Relaxed structures: Re(0001) on TiC(001) (rock salt structure)

The metal film is strained to fit the substrate, and the learned potential PET-MAD placed it. DFT then relaxed the substrate's upper half and the film's two nearest planes, with the rest of the film rigid.

The substrate's slab alone (40 C and 40 Ti atoms), relaxed in r2SCAN+rVV10:
80
Lattice="3.0553 9.1659 0 -9.1659 3.0553 0 0 0 26.5146" pbc="T T F"
C -4.583 1.527 5.5
C -1.527 1.527 5.5
C -7.638 4.582 5.5
C -4.583 4.582 5.5
C -1.527 4.582 5.5
C 1.528 4.582 5.5
C -4.583 7.637 5.5
C -1.527 7.637 5.5
C 1.528 7.637 5.5
C -4.583 10.693 5.5
Ti 0 0 5.599
Ti -6.11 3.055 5.599
Ti -3.055 3.055 5.599
Ti 0 3.055 5.599
Ti -6.11 6.11 5.599
Ti -3.055 6.11 5.599
Ti 0 6.11 5.599
Ti -6.11 9.166 5.599
Ti -3.055 9.166 5.599
Ti 0 9.166 5.599
C 0 0 7.687
Ti -4.583 1.528 7.687
Ti -1.528 1.528 7.687
C -6.111 3.055 7.687
C -3.055 3.055 7.687
C 0 3.055 7.687
Ti -7.638 4.583 7.687
Ti -4.583 4.583 7.687
Ti -1.528 4.583 7.687
Ti 1.528 4.583 7.687
C -6.111 6.111 7.687
C -3.055 6.111 7.687
C 0 6.111 7.687
Ti -4.583 7.638 7.687
Ti -1.528 7.638 7.687
Ti 1.528 7.638 7.687
C -6.111 9.166 7.687
C -3.055 9.166 7.687
C 0 9.166 7.687
Ti -4.583 10.694 7.687
Ti 0 0 9.823
C -4.583 1.528 9.841
C -1.528 1.528 9.841
Ti -6.111 3.055 9.823
Ti -3.055 3.055 9.823
Ti 0 3.055 9.823
C -7.638 4.583 9.841
C -4.583 4.583 9.841
C -1.528 4.583 9.841
C 1.528 4.583 9.841
Ti -6.111 6.111 9.823
Ti -3.055 6.111 9.823
Ti 0 6.111 9.823
C -4.583 7.638 9.841
C -1.528 7.638 9.841
C 1.528 7.638 9.841
Ti -6.111 9.166 9.823
Ti -3.055 9.166 9.823
Ti 0 9.166 9.823
C -4.583 10.694 9.841
Ti -4.583 1.528 11.922
Ti -1.528 1.528 11.922
Ti -7.638 4.583 11.922
Ti -4.583 4.583 11.922
Ti -1.528 4.583 11.922
Ti 1.528 4.583 11.922
Ti -4.583 7.638 11.922
Ti -1.528 7.638 11.922
Ti 1.528 7.638 11.922
Ti -4.583 10.694 11.922
C 0 0.001 12.025
C -6.111 3.056 12.025
C -3.056 3.056 12.025
C 0 3.056 12.025
C -6.111 6.112 12.025
C -3.056 6.112 12.025
C 0 6.112 12.025
C -6.111 9.167 12.025
C -3.056 9.167 12.025
C 0 9.167 12.025

The strained film alone (60 Re atoms), relaxed in r2SCAN+rVV10:
60
Lattice="3.0553 9.1659 0 -9.1659 3.0553 0 0 0 26.5146" pbc="T T F"
Re -1.304 1.315 14.276
Re -3.952 1.519 14.276
Re 0.122 3.556 14.276
Re -2.526 3.76 14.276
Re -5.174 3.963 14.276
Re -7.822 4.167 14.276
Re 1.548 5.796 14.276
Re -1.1 6 14.276
Re -3.748 6.204 14.276
Re -6.396 6.407 14.276
Re 0.326 8.241 14.276
Re -2.322 8.444 14.276
Re -4.97 8.648 14.276
Re -3.544 10.889 14.276
Re -6.192 11.092 14.276
Re 0.064 1.999 16.415
Re -2.583 2.203 16.415
Re -5.231 2.406 16.415
Re -1.158 4.443 16.415
Re -3.806 4.647 16.415
Re -6.454 4.851 16.415
Re 0.268 6.684 16.415
Re -2.38 6.888 16.415
Re -5.028 7.091 16.415
Re -7.676 7.295 16.415
Re 1.694 8.925 16.415
Re -0.954 9.128 16.415
Re -3.602 9.332 16.415
Re -6.25 9.536 16.415
Re -4.824 11.776 16.415
Re -1.316 1.309 18.749
Re -3.964 1.512 18.749
Re 0.11 3.549 18.749
Re -2.538 3.753 18.749
Re -5.186 3.957 18.749
Re -7.834 4.16 18.749
Re 1.535 5.79 18.749
Re -1.113 5.994 18.749
Re -3.76 6.197 18.749
Re -6.408 6.401 18.749
Re 0.313 8.234 18.749
Re -2.335 8.438 18.749
Re -4.983 8.641 18.749
Re -3.557 10.882 18.749
Re -6.205 11.086 18.749
Re 0.041 1.988 20.974
Re -2.606 2.191 20.974
Re -5.254 2.395 20.974
Re -1.181 4.432 20.974
Re -3.828 4.636 20.974
Re -6.476 4.839 20.974
Re 0.245 6.673 20.974
Re -2.403 6.876 20.974
Re -5.051 7.08 20.974
Re -7.699 7.284 20.974
Re 1.671 8.913 20.974
Re -0.977 9.117 20.974
Re -3.625 9.32 20.974
Re -6.273 9.524 20.974
Re -4.847 11.765 20.974
